Relaxed surfaces of Mo4S35 (P-1)

Miller indices refer to the conventional cell with roughly a = 6.3 Å, b = 6.4 Å, c = 52.2 Å, alpha = 79.0°, beta = 79.8°, gamma = 119.0°. A slab's termination, or an adsorbate's site, needn't be the most stable one. Unless it was free, the lattice is the bulk crystal's, which may come from another functional.

A (014) slab (24 Mo and 210 S atoms), relaxed in r2SCAN+D4 with the first 121 atoms held:
234
Lattice="6.3325 0 0 3.6753 48.9605 0 0 0 33.9077" pbc="T T F"
S 7.483 33.487 12.834
S 5.624 9.725 12.94
S 6.556 21.593 12.901
S 4.608 22.25 13.142
S 5.535 34.143 13.075
S 3.667 10.326 13.22
S 3.596 25.988 13.323
S 4.521 37.882 13.257
Mo 4.718 47.919 13.304
Mo 7.885 47.927 13.3
S 2.672 14.093 13.39
S 8.597 35.119 13.427
S 7.671 23.226 13.494
S 6.739 11.351 13.55
S 7.583 38.861 13.608
S 5.733 15.073 13.741
S 6.658 26.964 13.675
S 5.635 39.516 13.848
S 4.711 27.621 13.915
S 3.784 15.728 13.981
Mo 1.061 5.366 14.415
Mo 4.232 5.373 14.416
S 9.176 41.648 14.637
S 8.256 29.744 14.704
S 7.33 17.851 14.771
S 6.308 30.401 14.945
S 7.227 42.303 14.888
S 1.075 0.716 14.962
S 4.244 0.721 14.961
S 5.382 18.508 15.012
S 5.296 34.139 15.126
S 2.65 7.014 15.157
S 5.824 7.012 15.171
S 4.369 22.246 15.193
S 3.935 43.302 15.21
S 3.473 10.32 15.28
S 3.039 31.377 15.297
S 4.758 46.608 15.333
S 7.916 46.61 15.319
S 2.112 19.484 15.364
S 2.657 3.946 15.528
S 5.82 3.941 15.529
S 7.432 23.222 15.545
S 8.358 35.115 15.479
S 6.513 11.32 15.602
S 6.41 35.771 15.719
S 5.484 23.878 15.786
S 4.564 11.975 15.853
Mo 9.508 48.25 16.074
Mo 6.347 48.256 16.075
S 3.623 37.895 16.51
S 1.773 14.107 16.642
S 2.697 26.002 16.575
S 8.007 38.55 16.75
S 7.082 26.658 16.816
S 6.157 14.762 16.882
S 7.001 42.272 16.94
S 6.069 30.397 16.997
S 5.143 18.503 17.063
S 4.736 39.529 17.101
Mo 2.69 5.703 17.186
Mo 5.855 5.695 17.19
S 2.887 15.741 17.233
S 3.812 27.634 17.167
S 2.8 31.373 17.348
S 3.741 43.297 17.27
S 1.873 19.479 17.415
S 8.116 43.897 17.55
S 7.184 32.029 17.589
S 5.861 1.05 17.731
S 2.701 1.053 17.733
S 6.258 20.136 17.656
S 1.114 7.348 17.928
S 4.285 7.349 17.931
S 6.37 46.94 18.103
S 9.54 46.941 18.107
S 1.118 4.278 18.304
S 4.278 4.275 18.302
S 3.471 22.259 18.445
S 4.397 34.153 18.378
S 2.539 10.391 18.485
S 8.782 34.809 18.619
S 7.855 22.916 18.686
S 6.914 10.992 18.765
S 7.768 38.548 18.801
Mo 4.8 48.593 18.845
Mo 7.965 48.585 18.848
S 5.919 14.759 18.934
S 6.843 26.654 18.867
S 4.586 23.892 19.038
S 5.512 35.786 18.971
S 3.654 12.017 19.094
S 3.573 27.63 19.219
S 4.498 39.527 19.152
S 2.648 15.739 19.285
S 8.882 40.182 19.392
S 7.032 16.394 19.525
S 7.958 28.287 19.46
Mo 1.147 6.039 19.96
Mo 4.308 6.032 19.96
S 5.171 30.41 20.249
S 6.091 42.314 20.181
S 4.244 18.517 20.315
S 4.142 42.969 20.433
S 1.159 1.387 20.505
S 4.323 1.382 20.507
S 3.223 31.067 20.489
S 2.297 19.174 20.556
S 2.739 7.678 20.716
S 5.897 7.68 20.701
S 7.616 22.912 20.737
S 8.543 34.805 20.671
S 6.72 10.986 20.824
S 6.286 32.043 20.841
S 7.182 43.968 20.754
S 5.359 20.15 20.908
S 4.83 47.276 20.863
S 8.005 47.274 20.878
S 5.273 35.781 21.023
S 2.735 4.607 21.074
S 5.904 4.612 21.072
S 3.906 32.832 7.138
S 2.978 20.94 7.2
S 8.291 33.459 7.426
S 7.363 21.569 7.489
S 5.009 34.48 7.688
S 4.082 22.587 7.755
S 1.756 4.106 8.484
S 2.344 7.431 8.535
S 4.84 29.072 9.035
S 5.76 41.023 8.966
S 3.913 17.187 9.1
S 3.801 41.627 9.235
S 3.016 5.543 9.284
S 2.888 29.694 9.31
S 4.734 48.864 9.337
S 1.962 17.808 9.377
S 4.232 0.083 9.487
S 7.189 21.587 9.549
S 8.118 33.481 9.486
S 6.827 42.711 9.474
S 5.881 6.319 9.621
S 5.94 30.721 9.596
S 0.744 7.976 9.667
S 5.015 18.834 9.662
S 4.854 34.488 9.748
S 4.718 46.093 9.65
S 3.925 22.588 9.814
S 7.88 45.961 9.827
S 2.907 35.13 10.039
S 1.98 23.234 10.106
S 1.135 3.437 10.359
Mo 6.345 47.563 10.566
Mo 9.44 47.635 10.559
S 6.658 37.275 10.912
S 5.734 25.357 10.988
S 4.826 13.462 11.073
S 4.711 37.918 11.2
S 2.874 14.092 11.331
S 3.789 26.01 11.268
S 3.612 41.698 11.287
S 1.776 17.831 11.436
S 2.701 29.719 11.369
S 7.778 38.885 11.543
S 6.685 42.757 11.534
S 6.854 26.97 11.609
Mo 2.55 4.965 11.744
Mo 5.952 5.053 11.734
S 5.933 15.087 11.678
S 4.841 18.841 11.72
S 5.766 30.729 11.653
S 4.731 43.356 11.828
S 3.814 31.367 11.932
S 2.889 19.479 11.999
S 2.623 0.386 12.186
S 5.799 0.401 12.219
S 4.234 6.631 12.357
S 1.117 6.697 12.412
S 6.296 46.269 12.587
S 9.462 46.278 12.554
S 4.262 3.597 12.691
S 1.064 3.521 12.932
S 4.362 23.865 21.094
S 3.447 11.955 21.15
S 3.328 36.428 21.287
S 1.504 12.611 21.436
S 2.418 24.52 21.364
Mo 6.413 48.923 21.606
Mo 9.584 48.929 21.607
S 6.138 26.656 22.248
S 7.058 38.55 22.189
S 5.221 14.755 22.312
S 4.187 27.295 22.52
S 5.108 39.195 22.456
S 3.942 42.916 22.492
S 3.269 15.389 22.586
S 2.099 19.16 22.619
S 3.024 31.056 22.552
Mo 2.733 6.347 22.709
Mo 5.899 6.352 22.706
S 8.169 40.219 22.697
S 6.327 16.425 22.835
S 7.246 28.324 22.768
S 7.007 43.943 22.817
S 6.084 32.048 22.898
S 5.158 20.153 22.965
S 5.049 44.531 23.134
S 2.733 1.762 23.237
S 5.901 1.765 23.238
S 3.206 20.784 23.223
S 4.133 32.679 23.155
S 1.151 7.987 23.482
S 4.316 7.988 23.48
S 6.408 47.631 23.667
S 9.573 47.628 23.662
S 1.148 4.903 23.784
S 4.319 4.903 23.785
Mo 1.148 0.327 24.231
Mo 4.318 0.329 24.229
S 4.945 39.26 24.513
S 3.107 15.435 24.644
S 4.024 27.345 24.578
S 7.066 28.395 24.826
S 7.99 40.306 24.755
S 6.146 16.492 24.893
S 6.037 40.931 25.019
S 5.112 29.014 25.095
S 4.191 17.107 25.161
Mo 1.15 6.611 25.465
Mo 4.317 6.614 25.464
S 2.733 8.166 26.315
S 5.9 8.169 26.312
S 2.734 5.177 26.534
S 5.9 5.179 26.536

A (1-11) slab (24 Mo and 210 S atoms), relaxed in r2SCAN+D4 with the first 124 atoms held:
234
Lattice="6.4595 0 0 -10.0789 48.9459 0 0 0 33.9314" pbc="T T F"
S -3.689 39.37 12.727
S 0.69 3.084 12.864
S 3.928 3.082 12.873
S 3.468 11.935 12.861
S -3.358 18.552 12.894
S -7.774 45.741 13.023
S -4.544 45.736 13.025
S -2.116 31.114 13.058
S -2.478 37.741 13.097
S -1.756 10.327 13.245
S -1.384 15.851 13.282
S -1.75 22.469 13.314
S -6.966 35.033 13.48
Mo 2.3 1.443 13.586
Mo 5.532 1.439 13.59
S -0.147 14.245 13.667
S 0.224 19.768 13.702
S -0.141 26.385 13.734
S -5.359 38.981 13.884
S 1.461 18.162 14.087
S -4.627 23.684 14.122
S -4.993 30.302 14.154
S -3.39 22.078 14.507
S -3.019 27.601 14.541
S -3.384 34.216 14.575
Mo -7.789 43.995 14.664
Mo -4.559 43.985 14.663
S -0.473 7.385 14.785
S -1.781 25.995 14.927
S -1.411 31.517 14.962
S -1.782 38.141 15.006
S 0.779 5.789 15.164
S 1.126 11.283 15.201
S -7.8 48.638 15.223
S -4.565 48.634 15.227
S -0.173 29.911 15.347
S -6.261 35.435 15.383
S -6.185 42.347 15.384
S -2.941 42.352 15.378
S 2.287 2.764 15.584
S 5.503 2.758 15.59
S 2.362 9.675 15.586
S 2.734 15.199 15.622
S -6.177 45.418 15.745
S -2.953 45.422 15.741
S -5.024 33.828 15.768
S -4.677 39.322 15.805
S 4.343 6.969 15.963
S -2.488 13.593 16.007
S -2.117 19.116 16.042
S -3.426 37.725 16.183
Mo 0.661 1.126 16.306
Mo 3.89 1.115 16.305
S -0.514 10.894 16.394
S -0.879 17.509 16.428
S -0.509 23.032 16.462
S 1.094 14.808 16.815
S 0.729 21.426 16.847
S -5.36 26.949 16.882
S 1.46 6.129 17.084
S -3.757 18.725 17.235
S -4.122 25.342 17.267
S -3.752 30.865 17.302
Mo -6.199 43.667 17.383
Mo -2.971 43.671 17.378
S 3.068 10.077 17.489
S -2.149 22.641 17.655
S -2.514 29.259 17.687
S -2.142 34.783 17.724
S -1.42 7.369 17.872
S -1.783 13.997 17.911
S -9.433 48.32 17.944
S -6.204 48.315 17.945
S -0.54 26.558 18.075
S -0.907 33.175 18.108
S -7.826 42.028 18.096
S -4.588 42.026 18.105
S -0.209 5.741 18.242
S -6.965 38.73 18.163
S 0.651 2.443 18.31
S 3.873 2.445 18.3
S 0.192 11.296 18.298
S -0.175 17.913 18.331
S -5.392 30.474 18.495
S -5.755 37.102 18.534
S -7.82 45.097 18.462
S -4.59 45.102 18.46
S 1.427 9.688 18.681
S 1.799 15.212 18.719
S 1.434 21.83 18.751
S -3.783 34.394 18.917
Mo 2.256 0.8 19.027
Mo 5.484 0.804 19.023
S 3.037 13.606 19.104
S -3.052 19.129 19.139
S -3.418 25.746 19.17
S -2.176 38.342 19.321
S -1.815 17.522 19.524
S -1.444 23.045 19.558
S -1.809 29.663 19.59
S -0.207 21.439 19.944
S 0.164 26.962 19.978
S -6.66 33.577 20.011
Mo -7.835 43.345 20.099
Mo -4.606 43.356 20.1
S 2.711 6.746 20.222
S -5.058 25.355 20.363
S -4.687 30.878 20.398
S -5.058 37.502 20.443
S 3.962 5.149 20.601
S -2.15 10.643 20.638
S -7.841 47.994 20.664
S -4.617 47.999 20.66
S -3.45 29.272 20.783
S -3.077 34.796 20.82
S -6.218 41.713 20.815
S -3.002 41.707 20.821
S 2.226 2.119 21.027
S 5.47 2.124 21.021
S -0.914 9.036 21.022
S -0.542 14.56 21.059
S -1.841 33.188 21.205
S -6.229 44.783 21.178
S -2.993 44.779 21.182
S -6.531 40.077 7.352
S -5.497 38.325 7.666
S -1.794 39.828 8.468
S 2.893 7.896 9.348
S -4.809 38.528 9.607
S 4.12 6.282 9.737
S 5.541 0.319 9.808
S 2.301 0.353 9.778
S -2.039 11.902 9.77
S 2.303 3.278 10.009
S 5.535 3.327 10.062
S -0.781 10.309 10.154
S -0.442 15.84 10.189
S -7.565 40.014 10.408
S 1.229 7.539 10.508
S 0.823 14.251 10.568
S 1.16 19.75 10.607
S -6.532 38.256 10.723
Mo 0.677 1.732 10.861
Mo 3.93 1.781 10.857
S 2.783 11.512 10.954
S 2.419 18.157 10.983
S -3.691 23.666 11.027
S -2.073 15.434 11.377
S -2.433 22.073 11.403
S -2.083 27.584 11.447
S 4.776 6.639 11.664
S -0.47 19.35 11.799
S -0.824 25.99 11.822
S -0.479 31.507 11.869
S -0.102 10.712 12.064
Mo -6.169 44.307 12.055
Mo -2.932 44.303 12.061
S 1.138 23.267 12.219
S -5.684 29.911 12.243
S -5.329 35.419 12.286
S 1.899 7.939 12.421
S 0.69 0.01 12.514
S 3.917 0.023 12.487
S 1.5 14.648 12.481
S -3.714 27.184 12.639
S -7.781 42.666 12.642
S -4.559 42.667 12.623
S -4.073 33.824 12.664
S 3.093 6.297 12.811
S -1.516 38.685 21.25
S 1.031 6.286 21.34
S 0.696 12.955 21.443
S 1.033 18.497 21.487
S -6.704 37.104 21.623
Mo 0.621 0.468 21.753
Mo 3.851 0.475 21.753
S 2.656 10.236 21.815
S 2.281 16.896 21.865
S -3.825 22.432 21.909
S -2.194 14.159 22.238
S -2.582 20.828 22.289
S -2.22 26.376 22.328
S 4.566 5.442 22.552
S -0.614 18.083 22.666
S -0.981 24.77 22.713
S -0.628 30.329 22.752
Mo -6.223 43.046 22.813
Mo -2.994 43.044 22.817
S -0.237 9.427 22.935
S 0.985 22.024 23.087
S -5.842 28.731 23.146
S -5.437 34.329 23.111
S 1.646 6.624 23.287
S 1.378 13.364 23.353
S -9.451 47.626 23.379
S -6.223 47.631 23.377
S -3.872 25.975 23.506
S 2.868 5 23.641
S -4.279 32.677 23.553
S -7.837 41.425 23.596
S -4.61 41.42 23.587
S 3.327 10.616 23.734
S 0.624 1.763 23.8
S 3.863 1.756 23.806
S -3.496 17.301 23.774
S -2.28 29.924 23.929
S -7.838 44.492 23.871
S -4.609 44.49 23.876
S 4.578 9.016 24.105
S -1.522 14.549 24.153
S -1.9 21.232 24.199
S -0.66 34.065 24.289
Mo 2.239 0.114 24.352
Mo 5.476 0.108 24.355
S -0.261 12.958 24.531
S 0.062 18.475 24.581
S -0.299 25.177 24.622
S 1.328 16.887 24.955
S 1.66 22.416 25.002
S -5.164 29.146 25.055
S -3.539 20.825 25.378
S -3.197 26.368 25.421
S -3.582 33.109 25.452
Mo -7.838 42.811 25.564
Mo -4.609 42.798 25.561
S -1.94 24.775 25.8
S -1.608 30.33 25.842
S -0.348 28.742 26.231
S -6.413 34.488 26.183
S -6.223 41.268 26.407
S -2.995 41.266 26.405
S -5.255 32.843 26.627
S -6.223 44.249 26.596
S -2.994 44.249 26.596
